Relaxed structures from a DFT study of the (113) twin boundary in C54 TiSi2

They can include metastable forms and reference structures, such as a clean host or a free molecule. Learned potentials proposed many of the starting structures, and made any amorphous part.

The boundary's supercell (96 Si and 48 Ti atoms), relaxed in r2SCAN:
144
Lattice="9.5151 0 0 3.6002 7.5218 0 0 0 28.5201" pbc="T T T"
Si 4.71 1.198 0.283
Si 9.468 1.198 0.284
Si 5.985 5.213 0.481
Si 10.743 5.213 0.481
Si 2.403 2.313 1.036
Si 7.161 2.312 1.036
Ti 3.581 6.368 1.245
Ti 8.338 6.368 1.245
Ti 4.763 3.451 1.854
Ti 9.521 3.451 1.854
Si 2.333 0.004 2.038
Si 7.09 0.004 2.038
Si 2.366 4.619 2.664
Si 7.123 4.619 2.663
Si 4.783 1.086 2.799
Si 9.541 1.085 2.8
Si 4.807 5.724 3.375
Si 9.564 5.724 3.375
Ti 2.358 2.272 3.57
Ti 7.115 2.273 3.57
Ti 7.16 6.823 4.184
Ti 11.917 6.823 4.185
Si 4.744 3.462 4.423
Si 9.502 3.463 4.423
Si 1.204 0.466 4.965
Si 5.962 0.466 4.962
Si 2.509 4.416 5.331
Si 7.266 4.415 5.331
Si 3.717 1.536 5.475
Si 8.474 1.537 5.476
Ti 4.761 5.658 5.909
Ti 9.518 5.66 5.909
Ti 5.959 2.608 6.613
Ti 10.716 2.61 6.614
Si 7.17 6.611 6.617
Si 11.93 6.612 6.617
Si 3.511 1.497 7.736
Si 8.267 1.496 7.736
Si 6.017 4.817 7.915
Si 10.775 4.819 7.915
Si 1.186 0.406 8.104
Si 5.941 0.406 8.107
Ti 3.616 3.92 8.436
Ti 8.373 3.92 8.437
Ti 7.263 6.77 9.079
Ti 12.021 6.77 9.08
Si 6.001 2.662 9.246
Si 10.758 2.663 9.246
Si 4.827 5.634 9.88
Si 9.584 5.634 9.88
Si 3.557 1.605 10.134
Si 8.315 1.605 10.134
Si 2.427 4.456 10.626
Si 7.185 4.457 10.626
Ti 1.209 0.476 10.786
Ti 5.966 0.476 10.787
Ti 4.822 3.366 11.424
Ti 9.58 3.366 11.424
Si 7.223 6.808 11.614
Si 11.979 6.808 11.615
Si 2.421 2.207 12.245
Si 7.179 2.207 12.245
Si 4.778 5.715 12.388
Si 9.535 5.715 12.388
Si 4.757 1.098 12.962
Si 9.515 1.097 12.962
Ti 2.415 4.573 13.166
Ti 7.173 4.573 13.166
Ti 6.003 7.472 13.754
Ti 10.761 7.472 13.754
Si 4.813 3.411 13.969
Si 9.57 3.411 13.969
Si 3.647 6.323 14.544
Si 8.405 6.324 14.543
Si 2.373 2.309 14.741
Si 7.13 2.309 14.741
Si 5.954 5.21 15.296
Si 10.712 5.209 15.296
Ti 4.777 1.154 15.505
Ti 9.534 1.154 15.506
Ti 3.595 4.07 16.114
Ti 8.352 4.07 16.114
Si 6.025 7.518 16.299
Si 10.783 7.518 16.299
Si 5.992 2.902 16.923
Si 10.75 2.902 16.924
Si 3.574 6.436 17.06
Si 8.332 6.436 17.059
Si 3.551 1.798 17.635
Si 8.308 1.798 17.635
Ti 6 5.249 17.83
Ti 10.757 5.249 17.83
Ti 1.198 0.698 18.445
Ti 5.956 0.698 18.444
Si 3.613 4.059 18.683
Si 8.371 4.06 18.683
Si 7.154 7.056 19.222
Si 11.911 7.056 19.225
Si 5.849 3.107 19.591
Si 10.607 3.106 19.591
Si 4.641 5.985 19.736
Si 9.398 5.986 19.735
Ti 3.597 1.861 20.169
Ti 8.355 1.863 20.169
Si 1.185 0.91 20.878
Si 5.945 0.911 20.877
Ti 2.4 4.911 20.874
Ti 7.157 4.914 20.873
Si 4.848 6.025 21.996
Si 9.604 6.025 21.996
Si 2.34 2.703 22.175
Si 7.098 2.705 22.175
Si 7.174 7.116 22.367
Si 11.929 7.116 22.364
Ti 4.742 3.602 22.697
Ti 9.5 3.601 22.696
Ti 1.095 0.752 23.34
Ti 5.853 0.752 23.339
Si 2.357 4.859 23.506
Si 7.115 4.86 23.506
Si 3.531 1.888 24.14
Si 8.289 1.888 24.14
Si 4.8 5.916 24.394
Si 9.558 5.917 24.394
Si 5.931 3.065 24.886
Si 10.688 3.065 24.886
Ti 7.149 7.045 25.047
Ti 11.907 7.046 25.046
Ti 3.535 4.156 25.684
Ti 8.293 4.156 25.685
Si 1.136 0.714 25.875
Si 5.893 0.714 25.874
Si 5.936 5.314 26.505
Si 10.694 5.314 26.505
Si 3.58 1.806 26.648
Si 8.338 1.806 26.648
Si 3.6 6.424 27.222
Si 8.358 6.424 27.222
Ti 5.943 2.949 27.426
Ti 10.7 2.949 27.426
Ti 2.355 0.049 28.014
Ti 7.112 0.049 28.014
Si 3.545 4.11 28.229
Si 8.303 4.11 28.229

The cleaved cell (48 Si and 24 Ti atoms), relaxed in r2SCAN:
72
Lattice="4.7576 0 0 -1.1574 7.5218 0 0 0 41.5201" pbc="T T F"
Si 3.649 1.445 6.886
Si 1.235 4.782 7.111
Si 1.222 0.377 7.457
Ti 3.631 3.86 7.691
Ti 2.465 6.773 8.239
Si 1.24 2.66 8.329
Si 0.044 5.718 8.979
Si 3.589 1.593 9.279
Si 2.413 4.491 9.797
Ti 1.217 0.494 10.047
Ti 0.059 3.357 10.6
Si 2.46 6.826 10.79
Si 2.439 2.237 11.412
Si 0.005 5.727 11.544
Si -0.017 1.116 12.167
Ti 2.406 4.589 12.344
Ti 1.233 7.491 12.93
Si 0.044 3.434 13.15
Si 3.64 6.338 13.723
Si 2.363 2.327 13.919
Si 1.191 5.226 14.477
Ti 0.008 1.173 14.7
Ti 3.59 4.083 15.308
Si 2.416 0.016 15.481
Si 1.23 2.919 16.102
Si 3.56 6.451 16.244
Si 3.536 1.817 16.825
Ti 1.228 5.266 17.012
Ti 1.187 0.715 17.631
Si 3.604 4.075 17.873
Si 2.386 7.069 18.412
Si 1.074 3.123 18.791
Si -0.124 6.003 18.921
Ti 3.577 1.875 19.358
Si 1.158 0.936 20.069
Ti 2.395 4.929 20.068
Si 0.09 6.037 21.182
Si 2.337 2.722 21.369
Si 2.413 7.128 21.555
Ti -0.014 3.61 21.878
Ti 1.103 0.764 22.531
Si 2.364 4.874 22.699
Si 3.532 1.903 23.333
Si 0.041 5.932 23.58
Si 1.184 3.077 24.075
Ti 2.394 7.06 24.235
Ti 3.539 4.169 24.873
Si 1.14 0.723 25.067
Si 1.182 5.322 25.679
Si 3.592 1.817 25.843
Si 3.605 6.435 26.409
Ti 1.192 2.956 26.624
Ti 2.356 0.066 27.211
Si 3.541 4.116 27.409
Si -0.044 1.212 28.004
Si 1.202 5.234 28.156
Si 2.412 2.306 28.772
Ti 3.588 6.382 28.952
Ti 0.007 3.464 29.54
Si 1.192 7.507 29.775
Si 2.348 4.603 30.255
Si 0.038 1.083 30.529
Si 0.003 5.742 31.106
Ti 2.429 2.246 31.343
Ti 2.331 6.908 31.998
Si 0.084 3.436 32.077
Si 2.545 4.462 32.622
Si 1.031 0.504 32.713
Si 3.882 1.892 33.635
Ti -0.036 5.649 33.627
Ti 1.478 2.781 34.096
Si 2.292 5.509 34.634

The cleaved cell (48 Si and 24 Ti atoms), relaxed in r2SCAN:
72
Lattice="4.7576 0 0 -1.1574 7.5218 0 0 0 41.5201" pbc="T T F"
Si 3.667 2.934 6.549
Si 1.236 7.207 7.228
Ti 1.271 2.599 7.423
Si 3.8 1.312 8.223
Si 1.257 4.948 8.391
Si 1.154 0.431 9.047
Ti 3.631 3.796 9.13
Ti 2.466 6.731 9.742
Si 1.294 2.693 9.963
Si 0.092 5.599 10.479
Si 3.579 1.583 10.72
Si 2.435 4.484 11.298
Ti 1.251 0.431 11.547
Ti 0.073 3.335 12.105
Si 2.497 6.791 12.295
Si 2.461 2.188 12.907
Si 0.039 5.686 13.05
Si 0.018 1.074 13.659
Ti 2.435 4.54 13.844
Ti 1.261 7.442 14.437
Si 0.073 3.388 14.652
Si 3.668 6.291 15.22
Si 2.391 2.28 15.417
Si 1.215 5.18 15.978
Ti 0.037 1.124 16.194
Ti 3.614 4.037 16.8
Si 1.286 7.487 16.981
Si 1.256 2.875 17.6
Si 3.586 6.405 17.741
Si 3.565 1.771 18.323
Ti 1.256 5.22 18.514
Ti 1.215 0.669 19.129
Si 3.629 4.031 19.368
Si 2.416 7.026 19.907
Si 1.104 3.076 20.278
Si -0.1 5.955 20.418
Ti 3.605 1.833 20.857
Si 1.188 0.886 21.563
Ti 2.412 4.886 21.561
Si 0.106 5.998 22.681
Si 2.349 2.681 22.862
Si 2.426 7.092 23.039
Ti -0.003 3.572 23.374
Ti 1.107 0.727 24.022
Si 2.374 4.836 24.191
Si 3.54 1.866 24.826
Si 0.045 5.895 25.075
Si 1.187 3.045 25.57
Ti 2.397 7.026 25.723
Ti 3.544 4.13 26.368
Si 1.146 0.687 26.556
Si 1.19 5.288 27.182
Si 3.6 1.782 27.338
Si 3.61 6.401 27.891
Ti 1.201 2.922 28.118
Ti 2.362 0.032 28.695
Si 3.55 4.088 28.91
Si -0.031 1.18 29.502
Si 1.23 5.196 29.66
Si 2.427 2.278 30.266
Ti 3.593 6.351 30.428
Ti 0.035 3.417 31.038
Si 1.209 7.479 31.245
Si 2.399 4.574 31.831
Si 0.009 1.103 32.092
Si 0.034 5.711 32.521
Ti 2.414 2.223 32.825
Ti 2.422 6.81 33.408
Si 0.077 3.473 33.569
Si 1.199 0.356 34.125
Si 2.453 4.451 34.272
Ti 0.032 5.572 34.971
